Relaxed structures from a DFT study of CoO(CH2CHCH2) adsorbed on Co(0001)

They can include metastable forms and reference structures, such as a clean host or a free molecule. Learned potentials proposed many of the starting structures, and made any amorphous part.

A slab (C3Co65H5O, net moment 105.5 μB), relaxed in rev-vdW-DF2 with the first 32 atoms held:
74
Lattice="9.913 0 0 -4.9565 8.5849 0 0 0 22.5" pbc="T T F"
Co 0 1.431 6
Co 2.478 1.431 6
Co 4.957 1.431 6
Co 7.435 1.431 6
Co -1.239 3.577 6
Co 1.239 3.577 6
Co 3.717 3.577 6
Co 6.196 3.577 6
Co -2.478 5.723 6
Co 0 5.723 6
Co 2.478 5.723 6
Co 4.957 5.723 6
Co -3.717 7.87 6
Co -1.239 7.87 6
Co 1.239 7.87 6
Co 3.717 7.87 6
Co 1.239 0.715 8.001
Co 3.717 0.715 8.001
Co 6.196 0.715 8.001
Co 8.674 0.715 8.001
Co 0 2.862 8.001
Co 2.478 2.862 8.001
Co 4.957 2.862 8.001
Co 7.435 2.862 8.001
Co -1.239 5.008 8.001
Co 1.239 5.008 8.001
Co 3.717 5.008 8.001
Co 6.196 5.008 8.001
Co -2.478 7.154 8.001
Co 0 7.154 8.001
Co 2.478 7.154 8.001
Co 4.957 7.154 8.001
Co 0.002 1.432 10.037
Co 2.472 1.429 10.042
Co 4.955 1.431 10.032
Co 7.435 1.443 10.042
Co -1.245 3.58 10.029
Co 1.27 3.584 9.991
Co 3.736 3.575 10.026
Co -0.008 5.712 10.043
Co 2.485 5.726 10.015
Co 3.742 7.845 10.009
Co -1.244 7.866 10.04
Co 1.242 7.868 10.028
Co 6.212 3.583 10.064
Co -2.467 5.722 10.073
Co 4.971 5.735 10.051
Co -3.719 7.877 10.067
Co 8.605 0.617 11.946
Co 0.097 2.945 11.935
Co 1.279 5.037 11.947
Co 3.698 4.993 11.945
Co 3.702 0.718 11.972
Co 6.163 0.705 11.972
Co 1.209 0.775 12.039
Co 4.961 2.849 11.975
Co 2.508 2.868 11.964
Co 6.156 5.018 12.008
Co -0.004 7.144 11.966
Co 2.456 7.143 11.955
Co -2.47 7.163 12.012
Co 7.402 2.823 12.079
Co -1.212 5.002 12.059
Co 4.955 7.163 12.091
O -1.179 3.413 13.31
Co -0.505 1.632 13.722
C 6.134 6.5 13.684
H 6.099 5.417 13.979
H -2.776 6.938 13.95
C 5.014 7.285 14.164
H 4.129 6.731 14.495
C 0.202 0.07 14.679
H 1.245 0.326 14.934
H 9.446 0.245 15.551

A slab (C3Co65H5O, net moment 106 μB), relaxed in rev-vdW-DF2 with the first 32 atoms held:
74
Lattice="9.913 0 0 -4.9565 8.5849 0 0 0 22.5" pbc="T T F"
Co 0 1.431 6
Co 2.478 1.431 6
Co 4.957 1.431 6
Co 7.435 1.431 6
Co -1.239 3.577 6
Co 1.239 3.577 6
Co 3.717 3.577 6
Co 6.196 3.577 6
Co -2.478 5.723 6
Co 0 5.723 6
Co 2.478 5.723 6
Co 4.957 5.723 6
Co -3.717 7.87 6
Co -1.239 7.87 6
Co 1.239 7.87 6
Co 3.717 7.87 6
Co 1.239 0.715 8.001
Co 3.717 0.715 8.001
Co 6.196 0.715 8.001
Co 8.674 0.715 8.001
Co 0 2.862 8.001
Co 2.478 2.862 8.001
Co 4.957 2.862 8.001
Co 7.435 2.862 8.001
Co -1.239 5.008 8.001
Co 1.239 5.008 8.001
Co 3.717 5.008 8.001
Co 6.196 5.008 8.001
Co -2.478 7.154 8.001
Co 0 7.154 8.001
Co 2.478 7.154 8.001
Co 4.957 7.154 8.001
Co 0.006 1.428 10.031
Co 2.489 1.426 10.042
Co 7.43 1.418 10.022
Co 1.248 3.574 10.032
Co -2.465 5.728 10.031
Co -0.006 5.714 10.04
Co 2.475 5.716 10.031
Co 4.939 5.731 9.992
Co -3.704 7.858 10.047
Co 1.24 7.868 10.027
Co 3.716 7.87 10.024
Co 4.964 1.441 10.068
Co -1.235 3.581 10.051
Co 3.744 3.563 10.065
Co 6.197 3.57 10.06
Co -1.248 7.875 10.058
Co 6.095 5.062 11.929
Co 0.028 7.133 11.936
Co 4.918 7.182 11.95
Co 1.247 0.713 11.964
Co 3.71 0.739 12.02
Co 6.213 0.691 12.004
Co 8.693 0.71 11.963
Co 0.028 2.847 11.979
Co 7.503 2.794 11.99
Co 2.477 2.881 11.97
Co 1.242 4.998 11.975
Co 3.701 5.013 11.962
Co 2.481 7.146 11.962
Co -1.194 4.97 12.073
Co -2.486 7.18 12.06
Co 5.007 2.868 12.17
O -2.532 5.612 13.285
C 5.002 1.35 13.658
H 5.82 0.582 13.847
Co 6.782 3.939 13.838
H 4.032 0.85 13.948
C 5.261 2.521 14.527
H 4.382 3.098 14.832
H 7.192 1.848 15.28
C 6.454 2.656 15.284
H 6.429 3.276 16.189

A slab (C3Co65H5O, net moment 105.5 μB), relaxed in rev-vdW-DF2 with the first 32 atoms held:
74
Lattice="9.913 0 0 -4.9565 8.5849 0 0 0 22.5" pbc="T T F"
Co 0 1.431 6
Co 2.478 1.431 6
Co 4.957 1.431 6
Co 7.435 1.431 6
Co -1.239 3.577 6
Co 1.239 3.577 6
Co 3.717 3.577 6
Co 6.196 3.577 6
Co -2.478 5.723 6
Co 0 5.723 6
Co 2.478 5.723 6
Co 4.957 5.723 6
Co -3.717 7.87 6
Co -1.239 7.87 6
Co 1.239 7.87 6
Co 3.717 7.87 6
Co 1.239 0.715 8.001
Co 3.717 0.715 8.001
Co 6.196 0.715 8.001
Co 8.674 0.715 8.001
Co 0 2.862 8.001
Co 2.478 2.862 8.001
Co 4.957 2.862 8.001
Co 7.435 2.862 8.001
Co -1.239 5.008 8.001
Co 1.239 5.008 8.001
Co 3.717 5.008 8.001
Co 6.196 5.008 8.001
Co -2.478 7.154 8.001
Co 0 7.154 8.001
Co 2.478 7.154 8.001
Co 4.957 7.154 8.001
Co 0.013 1.426 10.021
Co 4.965 1.429 10.044
Co 7.428 1.41 10.04
Co -1.234 3.576 10.011
Co 1.261 3.557 10.019
Co 6.194 3.577 10.027
Co -2.478 5.725 10.028
Co -0.002 5.73 10.025
Co 4.955 5.724 10.036
Co -3.699 7.871 10.035
Co 1.231 7.881 10.034
Co 3.749 7.868 9.986
Co 2.499 1.437 10.061
Co 3.728 3.585 10.087
Co 2.488 5.721 10.057
Co -1.223 7.876 10.054
Co -0.039 2.832 11.945
Co 7.456 2.866 11.94
Co 2.535 7.264 11.927
Co 1.248 0.718 11.968
Co 3.726 0.704 12.013
Co 8.7 0.726 11.951
Co 4.999 2.851 12.001
Co 1.117 4.935 11.98
Co -1.276 4.998 11.958
Co 6.182 5.01 11.959
Co -2.464 7.145 11.973
Co 0.04 7.082 12.031
Co 4.98 7.161 11.968
Co 6.203 0.705 12.097
Co 2.454 2.878 12.06
Co 3.746 5.033 12.102
O 2.422 4.445 13.339
C 5.032 1.351 13.707
Co 1.85 6.245 13.737
H 4.04 0.898 13.978
H 5.05 2.434 13.993
C 6.177 0.591 14.168
H 7.052 1.171 14.485
C 1.132 7.805 14.692
H 0.101 7.511 14.96
H 1.816 7.66 15.557

A slab (C3Co65H5O, net moment 105.8 μB), relaxed in rev-vdW-DF2 with the first 32 atoms held:
74
Lattice="9.913 0 0 -4.9565 8.5849 0 0 0 22.5" pbc="T T F"
Co 0 1.431 6
Co 2.478 1.431 6
Co 4.957 1.431 6
Co 7.435 1.431 6
Co -1.239 3.577 6
Co 1.239 3.577 6
Co 3.717 3.577 6
Co 6.196 3.577 6
Co -2.478 5.723 6
Co 0 5.723 6
Co 2.478 5.723 6
Co 4.957 5.723 6
Co -3.717 7.87 6
Co -1.239 7.87 6
Co 1.239 7.87 6
Co 3.717 7.87 6
Co 1.239 0.715 8.001
Co 3.717 0.715 8.001
Co 6.196 0.715 8.001
Co 8.674 0.715 8.001
Co 0 2.862 8.001
Co 2.478 2.862 8.001
Co 4.957 2.862 8.001
Co 7.435 2.862 8.001
Co -1.239 5.008 8.001
Co 1.239 5.008 8.001
Co 3.717 5.008 8.001
Co 6.196 5.008 8.001
Co -2.478 7.154 8.001
Co 0 7.154 8.001
Co 2.478 7.154 8.001
Co 4.957 7.154 8.001
Co 0.013 1.427 10.039
Co 2.478 1.429 10.049
Co 4.973 1.449 10.033
Co 7.447 1.426 10.027
Co -1.242 3.573 10.034
Co 1.231 3.572 10.007
Co 0 5.712 10.026
Co 2.485 5.713 10.034
Co 4.964 5.715 10.037
Co -1.243 7.84 10.019
Co 1.244 7.868 10.021
Co 3.718 7.87 10.015
Co 3.732 3.57 10.058
Co 6.184 3.565 10.071
Co -2.486 5.719 10.06
Co -3.7 7.877 10.061
Co 3.846 0.656 11.938
Co 4.94 7.176 11.927
Co 6.233 0.71 11.959
Co 8.692 0.711 11.966
Co 7.453 2.835 11.97
Co -0.007 2.861 11.973
Co 2.433 2.926 11.973
Co -1.231 4.999 11.969
Co 1.235 5.005 11.959
Co 3.718 5.037 12.002
Co 6.202 4.978 12.016
Co 0.051 7.119 11.95
Co 2.484 7.161 11.961
Co 1.217 0.731 12.093
Co -2.465 7.129 12.066
Co 4.898 2.849 12.175
O 2.54 0.082 13.313
C 4.906 4.349 13.66
Co 3.101 1.766 13.828
H 4.094 5.126 13.843
H 5.879 4.836 13.96
C 4.622 3.181 14.527
H 5.49 2.596 14.849
C 3.416 3.061 15.269
H 2.688 3.877 15.251
H 3.426 2.45 16.18

A slab (C3Co65H5O, net moment 105.5 μB), relaxed in rev-vdW-DF2 with the first 32 atoms held:
74
Lattice="9.913 0 0 -4.9565 8.5849 0 0 0 22.5" pbc="T T F"
Co 0 1.431 6
Co 2.478 1.431 6
Co 4.957 1.431 6
Co 7.435 1.431 6
Co -1.239 3.577 6
Co 1.239 3.577 6
Co 3.717 3.577 6
Co 6.196 3.577 6
Co -2.478 5.723 6
Co 0 5.723 6
Co 2.478 5.723 6
Co 4.957 5.723 6
Co -3.717 7.87 6
Co -1.239 7.87 6
Co 1.239 7.87 6
Co 3.717 7.87 6
Co 1.239 0.715 8.001
Co 3.717 0.715 8.001
Co 6.196 0.715 8.001
Co 8.674 0.715 8.001
Co 0 2.862 8.001
Co 2.478 2.862 8.001
Co 4.957 2.862 8.001
Co 7.435 2.862 8.001
Co -1.239 5.008 8.001
Co 1.239 5.008 8.001
Co 3.717 5.008 8.001
Co 6.196 5.008 8.001
Co -2.478 7.154 8.001
Co 0 7.154 8.001
Co 2.478 7.154 8.001
Co 4.957 7.154 8.001
Co 0.002 1.432 10.037
Co 2.472 1.429 10.042
Co 4.955 1.431 10.032
Co 7.435 1.443 10.043
Co -1.245 3.581 10.029
Co 1.27 3.584 9.991
Co 3.736 3.575 10.026
Co -0.009 5.713 10.043
Co 2.485 5.727 10.014
Co 3.742 7.845 10.009
Co -1.245 7.866 10.04
Co 1.241 7.868 10.028
Co 6.212 3.583 10.064
Co -2.468 5.723 10.073
Co 4.971 5.735 10.051
Co -3.72 7.878 10.067
Co 8.606 0.618 11.946
Co 0.096 2.946 11.934
Co 1.279 5.038 11.947
Co 3.697 4.994 11.945
Co 3.701 0.719 11.972
Co 6.163 0.706 11.972
Co 1.208 0.776 12.04
Co 4.96 2.85 11.975
Co 2.507 2.869 11.964
Co 6.156 5.019 12.008
Co -0.004 7.145 11.966
Co 2.456 7.144 11.955
Co -2.471 7.165 12.013
Co 7.401 2.824 12.079
Co -1.213 5.003 12.059
Co 4.955 7.164 12.091
O -1.18 3.417 13.309
Co -0.509 1.637 13.724
C 6.129 6.504 13.685
H 6.095 5.422 13.982
H -2.78 6.943 13.95
C 5.01 7.291 14.163
H 4.123 6.738 14.494
C 0.198 0.075 14.68
H 1.241 0.329 14.939
H 9.441 0.248 15.552
